Relaxed structures: amorphous Al61Mg31Si8 oxide

A learned potential made each cell by melting and quenching, and DFT then relaxed it at 0 K.

A cell of the glass, with its volume free (Al26Mg13O58Si3), relaxed in r2SCAN+rVV10:
100
Lattice="10.3779 0 0 0 10.3779 0 0 0 10.3779" pbc="T T T"
Al 0.591 6.697 0.173
O 6.256 3.53 0.281
Mg 7.645 7.053 0.328
Si 2.974 0.111 0.431
O 1.406 2.819 0.406
O 3.851 1.517 0.525
O 9.411 5.828 0.48
O 9.092 3.303 0.582
O 4.251 9.408 0.65
O 7.287 0.975 0.659
O 9.305 8.668 0.667
Al 8.907 0.039 1.043
Al 7.544 2.698 1.039
Al 5.344 4.764 1.213
Al 2.905 2.792 1.383
Al 0.107 2.732 1.574
O 3.525 6.894 1.641
O 6.468 5.998 1.794
O 2.235 10.138 1.821
O 3.936 4.06 1.916
O 0.763 6.747 2.025
O 10.07 1.083 2.091
Al 9.739 5.571 2.252
Mg 6.668 0.731 2.551
Mg 9.597 8.278 2.622
Mg 3.865 8.997 2.65
O 7.141 2.705 2.689
O 8.198 9.776 2.664
O 1.968 2.281 2.848
O 10.282 4.035 2.767
Al 2.354 6.601 2.92
Al 1.303 0.592 3.135
O 8.673 6.599 3.155
Al 6.936 6.311 3.499
O 5.254 10.207 3.468
O 0.304 9.49 3.74
O 2.699 7.988 3.89
Mg 1.302 3.636 4.062
Al 9.1 0.09 4.166
O 2.079 5.403 4.193
O 6.187 7.753 4.312
Al 7.199 2.816 4.419
O 6.661 4.8 4.392
O 2.48 0.203 4.476
O 7.469 0.911 4.465
Al 6.696 9.544 4.59
Mg 4.257 1.108 4.743
O 10.197 1.383 4.796
Al 1.731 9.03 4.916
O 8.434 9.113 5.2
O 5.672 2.653 5.328
O 4.477 6.12 5.545
Al 5.358 4.492 5.592
O 8.333 2.977 5.825
O 0.476 3.692 5.805
Al 2.883 5.44 5.752
Al 5.12 7.743 5.863
Si 9.867 2.421 6.004
O 3.634 3.876 6.032
O 5.662 9.648 6.046
O 0.747 8.322 6.226
Al 9.348 8.254 6.448
O 3.465 8.508 6.507
O 8.821 6.52 6.568
O 3.655 1.15 6.674
Mg 10.31 5.339 6.675
Al 4.241 9.983 7.047
Mg 6.752 2.518 7.071
O 6.286 4.718 7.149
O 1.921 5.779 7.202
O 6.25 7.51 7.219
Al 3.667 2.722 7.372
Al 7.311 6.174 7.424
O 10.031 1.745 7.492
Mg 2.1 7.752 7.747
Mg 6.975 9.279 7.902
O 8.875 8.952 7.952
O 7.131 0.849 8.101
O 2.281 3.099 8.319
O 5.141 2.821 8.353
O 10.263 4.671 8.527
Al 8.651 1.501 8.617
Al 1.617 4.653 8.639
O 7.932 3.162 8.717
O 4.911 9.967 8.668
Al 6.059 4.298 8.984
Mg 1.091 1.714 9.108
O 7.503 5.638 9.154
O 3.753 7.644 9.204
O 0.891 7.726 9.239
Mg 10.178 9.251 9.322
O 2.063 0.033 9.49
Mg 5.679 1.337 9.598
Al 8.886 4.484 9.572
Si 4.893 8.687 9.699
O 9.653 0.726 9.841
O 4.817 5.3 9.919
O 6.419 8.32 9.912
O 1.954 5.548 10.123
Al 3.502 6.34 10.364

A cell of the glass, with its volume free (Al26Mg13O60Si4), relaxed in r2SCAN+rVV10:
103
Lattice="10.3808 0 0 0 10.3808 0 0 0 10.3808" pbc="T T T"
O 4.951 3.808 0.101
O 7.498 3.702 0.277
Al 7.725 5.476 0.265
O 9.677 8.361 0.261
O 9.09 0.619 0.442
Al 2.554 1.03 0.43
Al 4.336 9.011 0.526
O 6.353 6.473 0.657
O 3.638 7.433 0.792
Al 0.238 9.861 0.771
Mg 4.582 5.659 0.929
O 6.008 9.17 0.895
Al 6.073 2.537 1.161
O 2.653 4.93 1.157
O 0.553 6.244 1.247
O 3.649 10.368 1.381
O 2.165 2.348 1.499
Al 2.087 7.154 1.589
O 1.37 8.741 1.737
O 8.569 5.726 1.825
Al 9.6 7.306 1.782
Al 6.447 7.784 1.852
O 7.216 1.552 2.098
O 9.608 2.948 2.094
Al 8.974 1.21 2.18
Al 3.438 3.64 2.16
O 4.687 2.297 2.316
O 8.07 8.312 2.267
O 0.287 0.522 2.352
Mg 1.076 4.96 2.619
Al 8.62 4.239 2.828
O 4.681 4.838 2.754
Al 4.054 0.77 2.942
Al 1.287 1.917 3.074
O 2.134 6.578 3.297
O 5.728 7.631 3.397
O 9.984 7.983 3.539
O 2.203 3.653 3.584
O 7.155 3.762 3.633
Mg 1.359 9.532 3.592
O 8.476 0.098 3.717
O 2.521 0.817 3.748
Si 8.593 8.876 3.727
Mg 6.845 1.35 4.016
O 9.882 4.874 4.011
Al 5.672 4.569 4.166
O 5.118 0.305 4.268
O 0.226 2.096 4.535
O 3.045 8.607 4.703
Si 2.491 7.073 4.799
Al 6.231 7.449 5.031
Al 2.842 4.256 5.148
Mg 9.618 6.594 5.086
O 7.954 8.164 5.075
O 4.483 3.616 5.24
Al 10.269 3.694 5.269
O 6.134 5.751 5.418
O 0.586 9.795 5.446
O 3.36 5.913 5.504
Al 4.248 9.693 5.514
O 1.067 7.107 5.636
O 6.865 1.864 5.938
Al 0.135 1.009 5.973
Mg 4.972 2.067 6.221
O 1.38 4.05 6.155
O 5.379 8.503 6.193
O 9.278 2.975 6.454
Al 0.836 8.541 6.625
O 8.938 0.49 6.717
O 9.044 5.668 6.654
O 4.073 0.476 6.852
Si 8.155 1.915 6.9
Mg 5.111 5.225 7.072
Mg 8.148 9.103 7.201
O 1.189 1.602 7.273
O 2.28 8.803 7.508
O 7.188 7.317 7.63
O 9.884 8.31 7.744
Al 1.177 3.295 7.823
Si 8.031 5.937 7.835
O 5.147 3.088 7.922
Al 5.64 8.189 8.006
Mg 2.373 0.3 8.111
O 4.472 6.776 8.188
O 6.895 4.864 8.311
O 6.654 9.668 8.435
O 7.92 2.238 8.458
O 2.615 4.104 8.545
Mg 5.093 0.537 8.637
Al 3.009 7.677 8.647
Al 6.564 3.217 9.086
O 4.183 9.091 9.147
Al 3.912 3.195 9.183
O 0.184 3.636 9.23
O 1.512 6.874 9.228
Al 10.193 7.431 9.236
O 8.853 6.144 9.329
O 3.428 1.526 9.375
O 1.373 0.086 9.959
O 6.08 1.577 10.031
Mg 1.431 4.986 9.988
Mg 9.229 2.549 10.072
Mg 7.268 10.349 10.295

A cell of the glass, with its volume free (Al26Mg13O58Si3), relaxed in r2SCAN+rVV10:
100
Lattice="10.2934 0 0 0 10.2934 0 0 0 10.2934" pbc="T T T"
O 5.553 6.247 0
O 9.152 3.154 0.073
O 3.165 5.952 0.102
O 9.891 0.479 0.161
O 10.16 7.807 0.532
Mg 1.414 1.167 0.609
O 4.583 1.967 0.76
Al 2.513 4.396 0.793
Mg 3.631 9.215 0.777
Si 5.652 0.71 1.055
O 0.923 5.13 1.101
O 6.742 4.17 1.34
O 7.153 1.066 1.439
Al 4.514 6.131 1.45
Mg 8.055 2.763 1.596
O 1.969 9.878 1.61
O 2.121 2.597 1.909
O 3.911 4.512 1.976
O 8.731 5.774 1.99
O 3.671 7.604 1.957
Al 9.268 7.552 2.007
O 4.897 10.09 2.208
O 7.865 8.578 2.275
Al 3.892 2.827 2.526
Al 0.091 5.347 2.628
Al 7.142 5.298 2.627
O 5.917 6.549 2.661
Mg 8.336 0.229 2.815
Si 1.416 9.796 3.091
O 0.2 6.988 3.212
O 10.117 9.579 3.196
O 5.187 2.05 3.429
O 8.484 2.286 3.465
Al 6.7 7.981 3.481
O 0.205 3.914 3.575
Al 1.407 2.6 3.745
Al 3.766 7.723 3.658
Al 5.248 0.266 3.9
O 1.794 0.831 3.986
O 2.375 8.82 4.093
O 2.957 3.283 4.216
O 7.208 4.629 4.239
O 6.988 0.051 4.277
Mg 6.678 2.765 4.374
O 5.193 8.562 4.351
O 7.884 7.26 4.566
Mg 9.724 8.162 4.611
O 3.545 6.351 4.673
Al 9.22 3.247 4.842
Al 3.282 4.704 5.18
O 4.184 0.494 5.308
O 0.37 2.327 5.426
Al 2.618 10.024 5.456
Al 7.793 5.8 5.566
Al 7.723 0.362 5.876
O 9.148 4.702 5.864
O 7.638 2.164 6.007
O 4.715 3.966 5.99
O 9.174 9.693 6
O 0.674 7.66 6.081
Mg 2.479 7.061 6.209
Mg 3.928 2.179 6.287
O 1.972 5.153 6.313
Mg 5.167 8.819 6.493
O 1.684 0.44 6.787
Mg 0.099 5.8 6.827
O 6.581 5.998 6.831
O 3.186 8.814 6.771
Si 0.958 1.926 6.898
O 6.537 10.048 7.011
O 8.812 7.077 7.142
Al 9.826 8.526 7.119
O 2.254 2.865 7.201
Al 5.35 4.891 7.329
Mg 6.595 2.25 7.779
O 3.872 5.728 7.891
O 4.73 1.769 7.975
O 10.16 1.982 8.036
Al 2.321 4.533 8.053
Al 7.437 7.065 8.263
O 5.739 7.93 8.309
Al 2.307 9.547 8.282
O 0.558 8.991 8.497
O 6.104 3.981 8.63
O 0.898 5.487 8.667
Al 6.705 9.788 8.775
O 7.583 1.099 8.948
O 8.147 8.724 9.027
Al 4.314 6.946 9.164
O 2.63 0.609 9.441
Al 9.131 1.713 9.408
Al 3.77 1.986 9.377
O 8.027 5.813 9.403
O 3.038 8.244 9.374
O 2.775 3.484 9.573
Al 9.673 9.145 9.839
Al 6.674 4.893 10.02
Mg 9.717 4.959 9.963
Mg 1.512 6.923 10.112
O 5.473 9.994 10.073

A cell of the glass, with its volume free (Al26Mg13O60Si4), relaxed in r2SCAN+rVV10:
103
Lattice="10.5758 0 0 0 10.5758 0 0 0 10.5758" pbc="T T T"
Al 1.682 10.037 0.507
O 7.549 1.736 0.56
Al 8.715 3.176 0.57
Al 1.315 2.484 0.744
O 4.974 8.227 0.773
O 10.314 9.942 0.779
O 9.395 4.924 0.991
Si 5.592 5.115 1.094
Al 6.673 7.755 1.106
O 4.061 5.721 1.327
O 1.837 0.975 1.474
O 4.797 1.145 1.502
O 2.482 8.852 1.616
O 5.806 3.692 1.782
O 1.148 3.894 1.785
O 7.905 8.723 1.753
Al 6.279 1.979 1.893
O 6.624 6.13 1.859
Al 3.761 7.529 1.964
Al 9.422 9.443 2.172
O 9.172 2.923 2.361
Al 10.179 4.366 2.447
Mg 2.614 4.979 2.363
O 10.554 8.248 2.789
Mg 3.319 0.832 2.851
O 2.408 6.858 3.059
O 4.905 7.559 3.317
Al 1.7 8.52 3.297
O 9.168 0.09 3.365
O 6.931 1.693 3.486
Al 8.684 1.75 3.604
O 10.338 5.47 3.781
Mg 6.33 5.736 3.879
O 2.564 9.954 4.049
O 2.847 4.358 4.147
Al 10.007 7.198 4.085
O 4.147 2.062 4.179
O 5.978 9.712 4.432
Mg 7.914 9.731 4.561
Si 5.348 8.26 4.706
Mg 1.973 5.987 4.833
O 8.637 7.935 4.824
Si 3.946 3.474 4.925
O 9.304 2.518 5.026
O 5.367 4.319 5.016
O 0.914 7.703 5.025
O 7.849 5.142 5.129
Mg 5.907 1.064 5.184
O 6.26 7.097 5.322
Mg 9.735 4.382 5.377
Al 3.334 10.11 5.635
O 4.167 8.546 5.79
O 7.821 0.526 5.98
Al 6.669 4.406 6.248
Al 7.82 6.86 6.192
O 3.248 6.276 6.307
O 4.348 0.697 6.371
O 0.974 4.858 6.414
O 3.459 3.414 6.55
Al 8.494 2.121 6.577
O 9.599 6.475 6.583
Al 0.172 7.859 6.633
O 6.853 2.801 6.908
O 2.335 9.534 6.962
Al 2.593 4.873 7.102
Al 3.108 7.851 7.09
O 10.324 9.478 7.105
O 9.483 3.6 7.287
O 7.583 8.274 7.381
Mg 8.576 10.11 7.438
O 6.999 5.615 7.508
Mg 3.501 1.772 7.67
Al 10.256 5.211 7.715
O 1.31 7.219 7.816
Al 1.096 10.294 7.936
O 1.228 1.495 8.055
O 8.917 1.385 8.309
Al 10.402 2.589 8.585
O 2.902 5.207 8.792
Mg 6.863 2.395 8.934
O 3.577 7.849 8.875
Si 7.229 8.546 8.933
O 0.445 4.273 9.113
O 9.301 6.17 9.1
O 5.942 9.491 9.107
O 4.884 2.209 9.175
Al 7.461 5.521 9.224
Al 2.215 6.756 9.269
O 8.552 9.402 9.391
O 1.137 9.499 9.47
Mg 4.112 4.038 9.628
O 7.971 3.861 9.685
O 7.12 7.254 9.949
Mg 10.215 8.345 9.945
Al 4.437 9.051 9.854
O 5.758 5.065 10.058
O 3.396 10.45 10.093
Mg 9.036 0.525 10.309
Al 10.413 5.45 10.277
O 10.26 2.251 10.469
O 2.851 2.818 10.532
O 0.986 6.751 10.52
Al 4.003 1.45 10.557
